Relaxed point defects in Sr2LaBiO6 (P21/c)

Each is one defect in a periodic cell, named by the atoms that it adds and removes. Nearby atoms may have rearranged, and its site needn't be the most stable one. Unless it was free, the lattice is the bulk crystal's, which may come from another functional.

O in place of one Sr atom (Bi8La8O49Sr15, charge -2), loosely relaxed in r2SCAN:
80
Lattice="-11.9722 0 0.0007 -5.941 6.1841 8.5856 5.941 6.1841 -8.5856" pbc="T T T"
Sr 2.881 5.838 -6.57
O -0.763 6.533 -6.375
Sr -3.133 5.891 -6.332
O -6.664 6.414 -6.295
O 1.569 7.33 -5.084
O 1.053 4.449 -4.977
O -4.858 4.407 -4.779
O -4.325 7.35 -4.767
Bi -0.062 6.165 -4.395
Bi -6.003 6.163 -4.273
La -3.014 9.201 -4.314
La 2.904 3.181 -4.207
La -9.056 8.974 -4.171
O -1.875 5.111 -4.025
O -7.575 4.856 -3.911
O -6.946 8.02 -3.871
O -1.107 7.938 -3.818
O 0.311 5.7 -2.403
O -5.271 5.888 -2.295
Sr -6.055 3.359 -2.193
O -10.326 8.022 -2.193
Sr -6.038 9.578 -2.152
Sr -0.213 9.629 -2.22
Sr -2.801 6.396 -2.084
O -9.713 2.703 -1.983
O -3.525 2.885 -2.011
Sr -0.135 3.308 -2.023
O -3.574 8.942 -2.014
O -9.677 9.322 -1.82
O -7.34 1.798 -0.592
O -7.908 11.017 -0.629
O -7.703 4.625 -0.5
O -1.877 10.993 -0.499
O -1.281 1.855 -0.356
O -1.761 4.799 -0.404
O -1.214 8.098 -0.438
O -7.089 8.283 -0.274
La -11.627 6.328 -0.218
La -6.078 6.166 -0.098
Bi -8.965 3.04 -0.009
Bi -2.967 3.094 0.034
Bi -2.961 9.21 -0.001
La -11.906 12.31 0.038
La -6.038 12.33 0.004
Bi -8.858 9.312 0.201
O -4.108 1.319 0.365
O -4.657 10.429 0.381
O -10.613 4.289 0.462
O -4.647 4.299 0.465
O -4.051 7.449 0.489
O -10.117 1.368 0.601
O -10.56 10.487 0.702
O -9.96 7.65 0.842
O -8.311 3.307 2.012
O -2.408 9.499 2.026
Sr -5.859 2.813 2.119
O -2.431 3.246 2.087
Sr -5.749 8.864 2.07
O -8.069 9.704 2.084
Sr -11.931 2.791 2.166
Sr -2.953 5.796 2.15
O -12.472 6.421 2.206
Sr -11.933 8.957 2.238
Sr -9.056 5.791 2.269
O -6.603 6.403 2.282
O -10.81 4.413 3.761
O -4.217 7.303 3.833
O -4.871 4.347 3.882
O -10.228 7.325 3.95
Bi -11.965 6.137 4.252
Bi -5.942 6.152 4.288
La -8.904 9.259 4.267
O -13.671 4.93 4.64
O -7.698 5.017 4.734
O -13.09 7.899 4.735
O -7.026 7.899 4.85
O -11.34 5.876 6.276
O -5.338 5.913 6.321
Sr -14.838 6.439 6.312
Sr -8.887 6.496 6.459

O in place of one Sr atom (Bi8La8O49Sr15, charge -1, atomic moments summing to 0.9 μB), loosely relaxed in r2SCAN:
80
Lattice="-11.9722 0 0.0007 -5.941 6.1841 8.5856 5.941 6.1841 -8.5856" pbc="T T T"
Sr 2.908 5.846 -6.576
Sr -3.178 5.916 -6.342
O -6.615 6.412 -6.319
O -0.812 6.56 -6.319
O 1.579 7.36 -5.086
O 1.068 4.476 -5.024
O -4.831 4.426 -4.812
O -4.297 7.331 -4.705
Bi -0.026 6.171 -4.373
Bi -6.008 6.166 -4.282
La 2.944 9.04 -4.314
La -2.993 9.183 -4.336
La 2.876 3.218 -4.168
O -7.581 4.868 -3.945
O -6.973 8.018 -3.904
O -1.728 5.015 -3.825
O -1.102 7.894 -3.719
O 0.608 5.726 -2.407
O -5.314 5.885 -2.298
Sr -6.052 3.336 -2.189
Sr -6.019 9.57 -2.173
Sr -0.349 9.689 -2.183
Sr -0.181 3.37 -2.067
Sr -2.879 6.416 -2.068
O -10.458 7.98 -2.087
O -9.764 2.673 -1.963
O -3.533 2.891 -2.032
O -3.534 8.988 -2.026
O -9.551 8.984 -1.858
O -7.953 10.965 -0.688
O -7.351 1.794 -0.565
O -7.742 4.63 -0.553
O -1.871 11.008 -0.479
O -1.292 1.869 -0.391
O -1.757 4.822 -0.431
O -1.216 8.103 -0.402
O -7.096 8.287 -0.263
La -11.664 6.295 -0.155
La -6.122 6.16 -0.105
Bi -8.981 3.046 -0.015
Bi -2.973 3.1 0.001
Bi -2.976 9.222 0.006
La -6.069 12.306 0.045
La -11.902 12.361 -0.006
Bi -8.834 9.308 0.271
O -4.136 1.333 0.362
O -4.647 4.311 0.424
O -4.069 7.455 0.45
O -4.67 10.436 0.366
O -10.616 4.295 0.503
O -10.12 1.381 0.636
O -10.582 10.448 0.595
O -9.942 7.647 0.877
O -8.302 3.323 2
O -2.406 3.273 2.038
O -2.445 9.488 2.038
Sr -5.857 2.819 2.071
Sr -2.962 5.844 2.121
Sr -5.714 8.85 2.075
O -8.028 9.788 2.111
Sr -11.912 2.813 2.155
O -12.458 6.42 2.217
Sr -11.977 8.976 2.239
Sr -9.057 5.782 2.3
O -6.613 6.404 2.281
O -10.806 4.404 3.811
O -4.863 4.357 3.822
O -4.221 7.318 3.822
O -10.216 7.31 3.995
Bi -11.968 6.142 4.265
Bi -5.928 6.148 4.283
La -8.897 9.256 4.262
O -13.678 4.927 4.616
O -13.098 7.912 4.725
O -7.677 5.001 4.754
O -7.024 7.879 4.856
O -5.278 5.829 6.301
O -11.401 5.892 6.306
Sr -14.808 6.469 6.28
Sr -8.937 6.486 6.45

O in place of one Bi atom (Bi7La8O49Sr16, charge -1, atomic moments summing to 1.8 μB), loosely relaxed in r2SCAN:
80
Lattice="-11.9722 0 0.0007 -5.941 6.1841 8.5856 5.941 6.1841 -8.5856" pbc="T T T"
Sr 2.748 5.818 -6.581
Sr -3.21 5.867 -6.289
O -0.689 6.449 -6.278
O -6.704 6.186 -6.235
O 1.125 4.473 -4.946
O -6.538 5.81 -4.873
O 1.736 7.353 -4.864
O -4.082 7.463 -4.718
O -4.634 4.299 -4.603
O -7.725 5.192 -4.405
Bi 0.046 6.195 -4.274
La -2.898 9.262 -4.31
La 2.882 3.083 -4.241
O -1.642 5 -3.802
O -0.904 8.031 -3.823
O -7.207 8.271 -3.849
Sr -3.501 6.26 -2.579
O 0.835 5.847 -2.337
Sr -8.481 6.576 -2.336
Sr -5.966 3.428 -2.149
Sr -5.964 9.508 -2.108
Sr -0.149 9.569 -2.054
O -9.764 2.718 -1.981
O -3.514 2.905 -2.02
Sr -0.174 3.46 -1.992
O -5.801 5.915 -2.012
O -3.529 8.849 -1.998
O -9.732 8.876 -1.942
O -7.977 4.766 -0.678
O -7.897 10.94 -0.697
O -7.349 1.887 -0.516
O -1.885 4.87 -0.451
O -7.309 8.074 -0.47
O -1.897 11.021 -0.451
O -1.305 1.853 -0.337
O -1.145 8.206 -0.238
La 0.061 6.221 -0.097
Bi -9.033 3.087 0.013
Bi -2.978 3.104 0.034
Bi -2.98 9.197 0.005
Bi -8.99 9.261 0.02
La -6.116 12.328 0.033
La -6.099 6.089 0.182
O -4.698 10.44 0.333
O -4.156 1.329 0.39
O -4.731 4.207 0.427
O -10.656 10.499 0.545
O -10.097 1.327 0.62
O -10.731 4.235 0.553
O -4.173 7.519 0.57
O -10.11 7.613 0.741
O -8.221 3.47 1.956
O -8.201 9.657 1.955
Sr -5.846 2.706 2.133
O -2.385 3.327 2.051
Sr -2.957 5.904 2.135
Sr -5.809 8.981 2.059
O -2.471 9.478 2.052
Sr -9.22 5.827 2.215
Sr -11.927 9.015 2.19
O -12.453 6.49 2.258
O -6.842 6.64 2.44
Sr -11.881 2.599 2.474
O -4.893 4.545 3.582
O -4.291 7.404 3.793
O -10.856 4.418 3.882
O -10.168 7.282 4.016
La -8.78 9.157 4.217
Bi -11.964 6.2 4.296
Bi -5.97 6.209 4.334
La -3.087 3.184 4.353
O -13.797 5.195 4.555
O -13.022 8.044 4.736
O -7.612 5.028 4.905
O -6.973 7.905 5.089
O -5.155 5.782 6.281
O -11.443 5.922 6.327
Sr -14.765 6.531 6.409
Sr -8.961 6.502 6.519
La -5.875 6.192 8.475

O in place of one Bi atom (Bi7La8O49Sr16, charge -2, atomic moments summing to 0.9 μB), loosely relaxed in r2SCAN:
80
Lattice="-11.9722 0 0.0007 -5.941 6.1841 8.5856 5.941 6.1841 -8.5856" pbc="T T T"
Sr 2.804 5.841 -6.594
O -6.633 6.116 -6.251
O -0.728 6.472 -6.279
Sr -3.24 5.849 -6.25
O 1.126 4.486 -4.998
O -6.443 5.72 -4.899
O 1.734 7.341 -4.887
O -4.081 7.465 -4.699
O -4.617 4.221 -4.61
O -7.641 5.123 -4.432
Bi 0.051 6.191 -4.283
La 2.852 3.107 -4.226
O -1.627 4.987 -3.796
O -0.879 8.036 -3.818
O -7.287 8.394 -3.831
Sr -3.518 6.234 -2.552
O 0.853 5.805 -2.353
Sr -8.337 6.609 -2.429
Sr -5.92 3.452 -2.178
Sr -5.963 9.471 -2.146
O -9.809 2.688 -1.972
O -3.448 2.914 -2.022
O -5.793 5.922 -1.963
O -3.48 8.865 -2.011
Sr -0.207 9.573 -2.037
Sr -0.206 3.474 -1.936
O -9.82 8.787 -1.878
O -7.922 10.924 -0.758
O -8.016 4.77 -0.729
O -7.332 1.909 -0.543
O -1.862 4.887 -0.402
O -7.298 8.084 -0.448
O -1.871 11.019 -0.432
O -1.288 1.842 -0.25
O -1.146 8.187 -0.218
La -11.849 6.255 -0.106
Bi -9.03 3.089 0.005
Bi -2.976 3.102 0.042
Bi -2.978 9.193 0.001
Bi -8.994 9.256 0.025
La -6.15 12.309 0.04
La -6.132 6.057 0.204
O -4.686 10.455 0.289
O -4.162 1.305 0.362
O -4.746 4.185 0.368
O -4.181 7.512 0.542
O -10.042 1.301 0.611
O -10.739 4.217 0.559
O -10.655 10.504 0.557
O -10.099 7.642 0.841
O -8.176 3.513 1.929
O -8.158 9.724 1.934
Sr -5.783 8.989 2.009
O -2.5 9.47 2.045
Sr -5.809 2.696 2.1
O -2.466 3.314 2.07
Sr -2.94 5.912 2.109
Sr -11.951 9.048 2.215
Sr -9.262 5.815 2.255
O -12.421 6.505 2.251
O -6.964 6.783 2.507
Sr -11.974 2.54 2.598
O -4.965 4.629 3.434
O -4.325 7.449 3.77
O -10.863 4.42 3.906
O -10.159 7.26 4.082
La -8.83 3.06 4.244
La -8.731 9.105 4.177
Bi -11.983 6.207 4.295
Bi -5.995 6.227 4.322
La -3.15 3.232 4.428
O -13.846 5.259 4.503
O -13.033 8.067 4.718
O -7.615 5.034 4.942
O -6.976 7.873 5.216
O -5.09 5.711 6.232
O -11.497 5.92 6.334
Sr -14.737 6.557 6.392
Sr -8.993 6.485 6.536
La -17.795 6.199 8.428
